Relaxed structures from a DFT study of a free-standing (101) film of 6 cation layers cut from rutile (P42/mnm) TiO2; 2×1 cell, with 3 H2O taken up on each face per 50 Å² cell

They can include metastable forms, forms that only their symmetry keeps from distorting, and reference structures, such as a clean host or a free molecule. Many lattices were held, and may come from another functional. Learned potentials proposed many of the starting structures, and made any amorphous part.

A film (12 H, 54 O and 24 Ti atoms), relaxed in r2SCAN+rVV10:
90
Lattice="9.1678 0 0 0 5.4515 0 0 0 31.2" pbc="T T F"
H 5.835 4.725 6.987
H 0.885 3.351 7.075
H 1.476 0.877 7.311
O 1.261 5.425 7.634
O 1.092 2.619 7.669
O 5.82 5.4 7.67
H 0.321 0.114 7.932
H 4.408 0.499 8.118
H 2.567 3.173 8.157
O 3.689 1.017 8.595
O 3.286 3.7 8.614
O 7.827 3.71 8.63
O 8.258 0.951 8.708
Ti 9.078 2.488 9.201
Ti 6.931 5.176 9.187
Ti 2.344 5.216 9.513
Ti 4.5 2.479 9.65
O 1.462 1.374 10.105
O 5.964 1.362 10.104
O 5.455 4.046 10.123
O 0.934 4.116 10.122
O 8.304 2.54 11.088
O 3.212 5.321 11.124
O 7.738 5.256 11.116
O 3.68 2.587 11.203
Ti 6.921 1.388 11.776
Ti 9.113 4.108 11.784
Ti 2.151 1.406 11.88
Ti 4.73 4.21 11.926
O 0.875 0.229 12.596
O 5.493 0.278 12.634
O 1.391 2.967 12.623
O 6.018 2.977 12.603
O 3.169 1.439 13.595
O 7.777 1.439 13.573
O 3.713 4.176 13.586
O 8.285 4.162 13.583
Ti 9.127 0.244 14.334
Ti 2.342 2.998 14.322
Ti 4.541 0.309 14.407
Ti 6.899 2.96 14.355
O 0.897 1.829 15.092
O 5.48 1.838 15.094
O 1.404 4.561 15.082
O 5.983 4.56 15.097
O 3.689 0.329 16.083
O 8.278 0.319 16.066
O 3.19 3.05 16.07
O 7.769 3.05 16.068
Ti 0.034 1.887 16.778
Ti 2.249 4.582 16.784
Ti 6.829 4.647 16.794
Ti 4.612 1.917 16.884
O 1.413 0.705 17.582
O 5.991 0.723 17.577
O 0.875 3.443 17.565
O 5.484 3.448 17.596
O 8.262 1.919 18.538
O 3.197 4.608 18.534
O 3.719 1.908 18.566
O 7.756 4.658 18.562
Ti 2.405 0.667 19.241
Ti 9.022 3.473 19.251
Ti 6.867 0.78 19.393
Ti 4.652 3.515 19.409
O 1.387 2.298 19.968
O 0.921 5.016 20.046
O 6.014 2.344 20.08
O 5.46 5.073 20.056
O 3.162 0.826 21.039
O 7.819 0.789 21.035
O 3.674 3.514 21.064
O 8.322 3.528 21.058
Ti 2.214 2.388 21.517
Ti 0.05 5.074 21.66
Ti 6.779 2.4 21.969
Ti 4.625 5.16 21.982
O 1.001 1.165 22.549
O 5.508 1.164 22.514
O 5.979 3.919 22.486
O 1.391 3.849 22.572
H 0.29 1.705 22.994
H 2.1 4.367 23.06
H 7.172 4.748 23.245
O 7.949 2.196 23.499
O 3.52 4.919 23.497
O 8.084 5.034 23.532
H 7.985 0.519 23.831
H 8.122 2.996 24.012
H 3.575 0.105 24.213

A film (12 H, 54 O and 24 Ti atoms), relaxed in r2SCAN+rVV10:
90
Lattice="9.1678 0 0 0 5.4515 0 0 0 31.1" pbc="T T F"
H 5.874 4.779 6.997
H 1.25 1.879 7.199
H 1.114 4.353 7.385
O 1.076 2.678 7.714
O 1.21 5.291 7.682
O 5.816 5.41 7.719
H 0.298 0.125 7.968
H 4.395 0.513 8.159
H 2.59 3.174 8.217
O 3.687 1.031 8.649
O 8.274 0.955 8.732
O 3.298 3.716 8.661
O 7.804 3.711 8.702
Ti 9.076 2.469 9.244
Ti 6.917 5.161 9.236
Ti 2.345 5.257 9.557
Ti 4.511 2.499 9.7
O 1.451 1.35 10.158
O 5.971 1.369 10.151
O 0.948 4.088 10.18
O 5.457 4.057 10.179
O 8.308 2.532 11.138
O 3.677 2.58 11.246
O 3.212 5.312 11.172
O 7.753 5.255 11.159
Ti 6.935 1.358 11.805
Ti 9.157 4.088 11.814
Ti 2.157 1.413 11.967
Ti 4.689 4.218 11.989
O 0.881 0.221 12.654
O 5.491 0.27 12.681
O 1.389 2.96 12.681
O 6.011 2.969 12.652
O 3.17 1.436 13.649
O 7.777 1.431 13.62
O 3.707 4.175 13.641
O 8.284 4.155 13.639
Ti 6.889 2.952 14.335
Ti 9.124 0.225 14.388
Ti 2.318 2.976 14.449
Ti 4.542 0.288 14.459
O 0.895 1.827 15.149
O 5.483 1.831 15.15
O 5.985 4.551 15.136
O 1.4 4.56 15.152
O 3.691 0.323 16.137
O 8.274 0.314 16.118
O 3.191 3.049 16.126
O 7.774 3.036 16.121
Ti 6.86 4.558 16.81
Ti 0.011 1.871 16.861
Ti 4.617 1.924 16.907
Ti 2.227 4.659 16.881
O 1.402 0.713 17.633
O 5.994 0.7 17.63
O 0.903 3.427 17.642
O 5.469 3.447 17.622
O 3.691 1.932 18.604
O 8.302 1.896 18.618
O 7.778 4.602 18.596
O 3.177 4.661 18.611
Ti 6.912 0.616 19.295
Ti 2.365 0.806 19.438
Ti 0.05 3.396 19.385
Ti 4.487 3.567 19.39
O 5.978 2.304 20.025
O 1.426 2.316 20.141
O 0.88 5.047 20.101
O 5.498 5.019 20.127
O 3.221 0.794 21.1
O 7.756 0.794 21.096
O 3.719 3.515 21.107
O 8.307 3.486 21.136
Ti 6.802 2.402 21.578
Ti 0.066 5.167 21.781
Ti 2.253 2.212 22.019
Ti 4.69 4.913 21.986
O 0.913 1.109 22.581
O 5.639 1.143 22.627
O 6.01 3.792 22.596
O 1.402 3.901 22.57
H 2.121 4.427 23.02
H 4.93 1.67 23.076
H 7.173 4.568 23.329
O 3.608 4.955 23.546
O 3.356 2.211 23.558
O 8.089 4.902 23.577
H 3.433 0.373 23.947
H 3.518 3.074 23.978
H 7.979 0.249 24.103

A film (12 H, 54 O and 24 Ti atoms), relaxed in r2SCAN+rVV10:
90
Lattice="9.1678 0 0 0 5.4515 0 0 0 31.2" pbc="T T F"
H 5.625 1.988 7.004
H 1.406 0.622 7.097
H 0.817 3.594 7.327
O 1.033 2.692 7.652
O 5.641 2.664 7.687
O 1.203 5.339 7.688
H 1.973 2.835 7.95
H 7.054 3.216 8.134
H 8.897 0.438 8.18
O 3.637 0.974 8.649
O 8.177 0.965 8.637
O 7.774 3.735 8.609
O 3.202 3.667 8.726
Ti 4.531 2.443 9.203
Ti 2.383 5.207 9.219
Ti 9.118 2.486 9.53
Ti 6.962 5.195 9.67
O 6.005 1.309 10.141
O 1.361 1.383 10.14
O 0.831 4.091 10.124
O 5.499 4.075 10.122
O 3.721 2.523 11.136
O 8.246 2.587 11.141
O 3.157 5.257 11.105
O 7.777 5.303 11.224
Ti 2.346 1.371 11.801
Ti 4.539 4.1 11.793
Ti 6.729 1.477 11.943
Ti 0.14 4.119 11.902
O 0.901 0.231 12.639
O 5.441 0.243 12.62
O 1.416 2.944 12.616
O 5.968 2.996 12.654
O 3.175 1.426 13.601
O 7.748 1.442 13.603
O 3.684 4.155 13.592
O 8.292 4.156 13.616
Ti 9.123 0.262 14.341
Ti 4.568 0.218 14.369
Ti 2.337 2.952 14.353
Ti 6.923 3.016 14.429
O 0.888 1.827 15.1
O 5.478 1.824 15.114
O 1.396 4.549 15.111
O 5.98 4.555 15.113
O 3.691 0.316 16.087
O 8.268 0.317 16.088
O 3.18 3.034 16.084
O 7.768 3.047 16.103
Ti 0.055 1.847 16.812
Ti 4.624 1.9 16.809
Ti 2.252 4.604 16.796
Ti 6.859 4.639 16.894
O 1.416 0.709 17.581
O 5.976 0.716 17.616
O 0.875 3.424 17.599
O 5.465 3.442 17.593
O 3.708 1.922 18.582
O 8.264 1.875 18.553
O 3.196 4.633 18.557
O 7.739 4.628 18.582
Ti 2.444 0.732 19.286
Ti 9.046 3.387 19.269
Ti 6.807 0.783 19.426
Ti 4.608 3.497 19.382
O 0.902 5.02 19.977
O 1.37 2.283 20.058
O 6.01 2.352 20.067
O 5.446 5.061 20.093
O 3.12 0.776 21.074
O 7.787 0.794 21.081
O 3.649 3.486 21.059
O 8.295 3.562 21.06
Ti 0.084 5.128 21.532
Ti 2.242 2.382 21.668
Ti 6.82 2.434 22
Ti 4.672 5.117 21.977
O 5.494 1.202 22.472
O 0.894 1.136 22.589
O 1.297 3.903 22.563
O 5.922 3.896 22.556
H 2.017 4.429 23.021
H 0.176 1.656 23.065
H 4.263 2.04 23.251
O 3.322 2.178 23.548
O 7.933 2.21 23.514
O 3.491 4.986 23.51
H 3.11 1.273 23.87
H 3.7 4.257 24.107
H 7.921 2.887 24.196
